Relaxed surfaces of ScZr5N4 (C2/m)

Miller indices refer to the conventional cell with roughly a = 14.0 Å, b = 3.3 Å, c = 6.6 Å, beta = 104.0°. A slab's termination, or an adsorbate's site, needn't be the most stable one. Unless it was free, the lattice is the bulk crystal's, which may come from another functional.

A (11-2) slab (16 N, 4 Sc and 20 Zr atoms), relaxed in r2SCAN:
40
Lattice="7.1114 0 0 3.0896 8.7675 0 0 0 22.1285" pbc="T T F"
N 4.996 0.789 7.547
N 2.353 6.567 7.515
N 5.206 8.08 7.485
N 7.836 2.245 7.628
Zr 4.442 6.05 7.55
Zr 7.402 7.424 7.595
Sc 7.105 0.009 7.721
Zr 2.793 1.39 7.698
Zr 5.773 2.84 7.68
Zr 8.657 4.435 7.76
Zr 5.242 8.073 9.843
N 0.024 0.01 9.901
Zr 5.029 0.754 9.856
N 2.853 1.478 9.867
N 5.776 2.904 9.861
N 8.596 4.378 9.905
Zr 2.325 6.595 9.919
Sc 7.865 2.169 9.965
Zr 3.6 3.602 9.995
Zr 6.431 5.08 9.961
Zr 5.778 2.952 12.133
Zr 2.947 1.474 12.168
N 0.782 2.176 12.223
Sc 8.624 4.386 12.164
N 9.353 6.544 12.227
Zr 10.143 8.727 12.21
N 3.602 3.65 12.267
N 6.525 5.076 12.261
Zr 4.349 5.8 12.272
Zr 7.225 7.248 12.285
Zr 7.832 2.119 14.369
Zr 3.604 3.714 14.449
Zr 6.585 5.164 14.43
Sc 9.384 6.545 14.407
N 1.542 4.31 14.5
Zr 5.065 7.898 14.533
Zr 4.935 0.504 14.578
N 4.381 5.765 14.582
N 7.261 7.241 14.644
N 10.114 8.755 14.614

A (11-2) slab with O added as an adsorbate (16 N, 1 O, 4 Sc and 20 Zr atoms), relaxed in r2SCAN with the first 20 atoms held:
41
Lattice="7.1114 0 0 3.0896 8.7675 0 0 0 22.1285" pbc="T T F"
N 5.206 8.08 6.235
N 4.996 0.789 6.297
Zr 4.442 6.05 6.3
N 2.353 6.567 6.265
Zr 7.402 7.424 6.345
Zr 2.793 1.39 6.448
N 7.836 2.245 6.378
Zr 5.773 2.84 6.43
Sc 7.105 0.009 6.471
Zr 8.657 4.435 6.51
Zr 5.029 0.754 8.606
N 2.853 1.478 8.617
N 5.776 2.904 8.611
Zr 5.242 8.073 8.593
N 0.024 0.01 8.651
Sc 7.865 2.169 8.715
Zr 3.6 3.602 8.745
N 8.596 4.378 8.655
Zr 6.431 5.08 8.711
Zr 2.325 6.595 8.669
Zr 2.921 1.451 10.925
Zr 5.773 2.958 10.866
Sc 8.622 4.404 10.901
Zr 10.14 8.712 10.936
N 7.882 2.191 10.975
N 3.589 3.643 11.035
N 6.533 5.069 11.024
Zr 4.362 5.809 11.008
N 9.361 6.541 10.98
Zr 7.223 7.249 11.007
Zr 0.778 2.083 13.097
Zr 3.575 3.679 13.164
N 1.529 4.301 13.239
Zr 6.575 5.186 13.176
Sc 9.413 6.556 13.155
Zr 5.111 7.955 13.198
Zr 4.919 0.507 13.29
N 4.388 5.742 13.33
N 10.106 8.756 13.34
O 2.853 1.477 13.359
N 7.29 7.228 13.383

A (11-2) slab (16 N, 4 Sc and 20 Zr atoms), relaxed in RPBE:
40
Lattice="7.179 0 0 3.1016 8.8284 0 0 0 22.1762" pbc="T T F"
N 5.036 0.793 7.538
N 2.355 6.608 7.501
N 5.238 8.131 7.484
N 7.909 2.267 7.601
Zr 4.46 6.096 7.57
Zr 7.454 7.478 7.614
Sc 7.17 0.009 7.723
Zr 2.816 1.392 7.711
Zr 5.831 2.849 7.69
Zr 8.73 4.466 7.774
N 0.019 0.01 9.926
Zr 5.074 0.766 9.871
N 2.878 1.483 9.897
N 5.824 2.929 9.883
N 8.676 4.413 9.917
Zr 2.336 6.647 9.937
Zr 5.263 8.136 9.863
Sc 7.934 2.183 9.983
Zr 3.629 3.621 10.013
Zr 6.494 5.112 9.976
Zr 2.963 1.495 12.2
Zr 5.827 2.987 12.163
Sc 8.701 4.425 12.194
Zr 10.222 8.789 12.24
N 0.78 2.194 12.259
N 3.632 3.678 12.293
N 6.579 5.125 12.279
Zr 4.382 5.842 12.306
N 9.438 6.597 12.25
Zr 7.295 7.3 12.314
Zr 7.905 2.141 14.402
Zr 3.625 3.759 14.487
Zr 6.64 5.216 14.465
Sc 9.465 6.599 14.454
Zr 4.997 0.511 14.607
N 1.547 4.34 14.575
N 4.421 5.815 14.638
Zr 5.104 7.958 14.562
N 7.102 0 14.675
N 7.32 7.305 14.692

A (11-2) slab with O added as an adsorbate (16 N, 1 O, 4 Sc and 20 Zr atoms), relaxed in RPBE with the first 20 atoms held:
41
Lattice="7.179 0 0 3.1016 8.8284 0 0 0 22.1762" pbc="T T F"
N 5.238 8.131 6.234
N 5.036 0.793 6.288
Zr 4.46 6.096 6.32
N 2.355 6.608 6.251
N 7.909 2.267 6.351
Zr 5.831 2.849 6.44
Zr 7.454 7.478 6.364
Sc 7.17 0.009 6.473
Zr 2.816 1.392 6.461
Zr 8.73 4.466 6.524
Zr 5.074 0.766 8.621
N 2.878 1.483 8.647
N 5.824 2.929 8.633
Zr 5.263 8.136 8.613
N 0.019 0.01 8.676
Sc 7.934 2.183 8.733
N 8.676 4.413 8.667
Zr 6.494 5.112 8.726
Zr 2.336 6.647 8.687
Zr 3.629 3.621 8.763
Zr 5.827 2.987 10.901
Sc 8.699 4.443 10.933
Zr 2.933 1.48 10.96
N 7.948 2.206 11.013
N 6.585 5.118 11.041
Zr 4.394 5.847 11.043
N 9.445 6.596 11.004
Zr 7.292 7.303 11.038
Zr 10.23 8.77 10.969
N 3.621 3.674 11.058
Zr 0.794 2.1 13.145
Zr 3.599 3.723 13.206
Zr 6.634 5.233 13.211
Sc 9.494 6.611 13.203
Zr 4.974 0.518 13.318
N 1.535 4.338 13.309
Zr 5.149 8.013 13.25
O 2.887 1.488 13.441
N 4.427 5.793 13.387
N 7.347 7.29 13.429
N 10.194 8.827 13.399

A (100) slab (8 N, 2 Sc and 10 Zr atoms), relaxed in RPBE:
20
Lattice="3.3014 0 0 0 6.6304 0 0 0 26.3125" pbc="T T F"
N 0 3.2 7.467
Zr 1.651 1.65 7.615
Zr 1.651 4.751 7.63
N 1.651 1.561 9.731
Sc 0 3.205 9.804
N 1.651 4.831 9.774
Zr 0 6.512 9.786
Zr 1.651 1.633 11.976
N 0 3.193 12.045
Zr 1.651 4.742 12.009
N 1.651 1.496 14.267
Zr 0 3.056 14.337
Zr 0 6.577 14.303
Sc 1.651 1.484 16.509
Zr 1.651 4.807 16.527
N 0 6.488 16.539
N 0 3.128 16.581
Zr 0 3.038 18.697
Zr 0 6.568 18.682
N 1.651 1.488 18.845

A (100) slab with O added as an adsorbate (16 N, 1 O, 4 Sc and 20 Zr atoms), relaxed in RPBE with the first 20 atoms held:
41
Lattice="6.6029 0 0 0 6.6304 0 0 0 26.3125" pbc="T T F"
N 0 3.2 6.217
N 3.301 3.2 6.217
Zr 1.651 1.65 6.365
Zr 4.952 1.65 6.365
Zr 1.651 4.751 6.38
Zr 4.952 4.751 6.38
N 1.651 1.561 8.481
N 4.952 1.561 8.481
N 1.651 4.831 8.524
N 4.952 4.831 8.524
Zr 0 6.512 8.536
Zr 3.301 6.512 8.536
Sc 0 3.205 8.554
Sc 3.301 3.205 8.554
Zr 1.651 1.633 10.726
Zr 4.952 1.633 10.726
N 0 3.193 10.795
N 3.301 3.193 10.795
Zr 1.651 4.742 10.759
Zr 4.952 4.742 10.759
N 1.651 1.497 13.02
N 4.952 1.5 13.023
Zr 3.302 6.58 13.045
Zr 6.602 6.58 13.044
Zr -0.001 3.061 13.085
Zr 3.302 3.061 13.085
Zr 1.651 4.814 15.244
Sc 1.651 1.486 15.267
Sc 4.952 1.487 15.256
N 3.314 3.131 15.342
N 6.59 3.131 15.342
Zr 4.952 4.81 15.304
N 3.317 6.488 15.303
N 6.588 6.488 15.302
Zr 3.317 6.546 17.438
Zr 6.588 6.547 17.437
Zr 3.316 3.066 17.453
Zr 6.587 3.067 17.453
N 1.651 1.491 17.612
N 4.952 1.489 17.579
O 4.953 4.813 17.659
